Relaxed structures: F-43m AlP(110) on Fm-3m PbTe(110)

3 cells of AlP(110) on 2 of PbTe(110), with [1-1-2] along [001]; the film is strained by −2.8% and −2.8% in the plane and +1.8% along its normal. The learned potential PET-MAD placed the film on the substrate, for up to three pairs of terminations. DFT then relaxed up to 6 Å on each side of the interface, with the rest of the substrate held and the rest of the film rigid, and the same atoms of each slab alone.

The interface (30 Al, 30 P, 20 Pb and 20 Te atoms), relaxed in r2SCAN+rVV10:
100
Lattice="0 6.5078 0 -9.2034 0 0 0 0 56" pbc="T T F"
Te -6.905 6.439 7.392
Te -2.303 6.439 7.392
Pb -6.904 3.416 7.569
Pb -2.302 3.416 7.569
Pb -4.602 6.506 9.499
Pb 0 6.506 9.499
Te -4.604 3.228 9.622
Te -0.003 3.228 9.622
Te -6.902 0 12.033
Te -2.301 0 12.033
Pb -6.902 3.254 12.033
Pb -2.301 3.254 12.033
Pb -4.602 0 14.334
Pb 0 0 14.334
Te -4.602 3.254 14.334
Te 0 3.254 14.334
Te -6.902 0 16.635
Te -2.301 0 16.635
Pb -6.902 3.254 16.635
Pb -2.301 3.254 16.635
Pb -4.602 0 18.936
Pb 0 0 18.936
Te -4.602 3.254 18.936
Te 0 3.254 18.936
Te -6.902 0 21.236
Te -2.301 0 21.236
Pb -6.902 3.254 21.236
Pb -2.301 3.254 21.236
Pb -4.602 0 23.537
Pb 0 0 23.537
Te -4.602 3.254 23.537
Te 0 3.254 23.537
Te -2.341 6.47 25.742
Te -7.099 0.12 25.837
Pb -2.112 3.332 25.776
Pb -6.617 3.101 26.131
Pb -4.746 5.774 27.76
Te -8.834 3.905 28.149
Pb -0.012 0.494 28.151
Te -4.712 2.178 28.463
P -2.07 3.14 30.618
P -5.07 5.472 30.619
P -8.068 1.083 30.658
Al -5.741 1.192 30.751
Al -8.978 3.22 30.774
Al -2.88 5.163 31.202
P -8.103 4.376 32.639
Al -5.784 4.449 32.64
Al -8.79 0.084 32.651
P -1.923 0.079 32.74
P -5.031 2.252 32.714
Al -2.705 2.284 32.683
Al -8.827 3.349 34.649
P -5.035 5.48 34.643
P -8.1 1.134 34.654
Al -5.776 1.181 34.668
P -1.952 3.306 34.674
Al -2.703 5.508 34.691
Al -8.835 0.094 36.637
P -1.954 0.062 36.636
P -5.022 2.232 36.636
Al -2.7 2.263 36.637
P -8.09 4.401 36.636
Al -5.767 4.433 36.637
P -8.09 1.147 38.603
Al -5.767 1.179 38.604
Al -8.835 3.348 38.604
P -1.954 3.316 38.603
P -5.022 5.486 38.603
Al -2.7 5.517 38.604
Al -8.835 0.094 40.571
P -1.954 0.062 40.571
P -5.022 2.232 40.571
Al -2.7 2.263 40.571
P -8.09 4.401 40.571
Al -5.767 4.433 40.571
P -8.09 1.147 42.538
Al -5.767 1.179 42.539
Al -8.835 3.348 42.539
P -1.954 3.316 42.538
P -5.022 5.486 42.538
Al -2.7 5.517 42.539
P -1.97 0.041 44.524
Al -8.845 0.079 44.476
P -5.037 2.211 44.524
Al -2.71 2.248 44.476
P -8.105 4.38 44.524
Al -5.777 4.417 44.476
P -8.091 1.148 46.436
P -1.955 3.317 46.436
P -5.023 5.486 46.436
Al -5.763 1.185 46.556
Al -8.83 3.354 46.556
Al -2.695 5.523 46.556
Al -2.939 1.929 48.003
Al -6.007 4.099 48.003
Al -9.075 6.268 48.003
P -5.122 2.095 48.638
P -8.19 4.265 48.638
P -2.055 6.434 48.638

The strained slab of F-43m AlP(110) alone (30 Al and 30 P atoms), relaxed in r2SCAN+rVV10:
60
Lattice="0 6.5078 0 -9.2034 0 0 0 0 32" pbc="T T F"
P -8.196 1.008 6.926
P -2.06 3.178 6.927
P -5.128 5.347 6.927
Al -6.003 0.855 7.555
Al -9.071 3.024 7.555
Al -2.936 5.193 7.555
Al -8.833 0.107 9.014
Al -2.697 2.276 9.014
Al -5.765 4.445 9.014
P -1.96 0.065 9.137
P -5.027 2.235 9.137
P -8.095 4.404 9.137
P -8.115 1.123 11.053
Al -5.783 1.167 11.104
Al -8.851 3.336 11.104
P -1.979 3.292 11.053
P -5.047 5.461 11.053
Al -2.715 5.505 11.104
P -1.962 0.062 13.05
P -5.03 2.231 13.05
P -8.098 4.401 13.05
Al -8.842 0.094 13.05
Al -2.707 2.263 13.05
Al -5.775 4.432 13.05
P -8.098 1.147 15.017
Al -5.775 1.179 15.018
Al -8.842 3.348 15.018
P -1.962 3.316 15.017
P -5.03 5.485 15.017
Al -2.707 5.517 15.018
Al -8.842 0.094 16.985
P -1.962 0.062 16.984
P -5.03 2.231 16.984
Al -2.707 2.263 16.985
P -8.098 4.401 16.984
Al -5.775 4.432 16.985
P -8.098 1.147 18.951
Al -5.775 1.179 18.952
Al -8.842 3.348 18.952
P -1.962 3.316 18.951
P -5.03 5.485 18.951
Al -2.707 5.517 18.952
P -1.977 0.041 20.937
Al -8.853 0.078 20.89
P -5.045 2.21 20.937
Al -2.717 2.248 20.89
P -8.113 4.38 20.937
Al -5.785 4.417 20.89
P -8.098 1.148 22.85
P -1.962 3.317 22.85
P -5.03 5.486 22.85
Al -5.77 1.184 22.969
Al -8.838 3.354 22.969
Al -2.702 5.523 22.969
Al -2.947 1.929 24.417
Al -6.014 4.098 24.417
Al -9.082 6.268 24.417
P -5.13 2.095 25.051
P -8.198 4.264 25.051
P -2.062 6.434 25.051
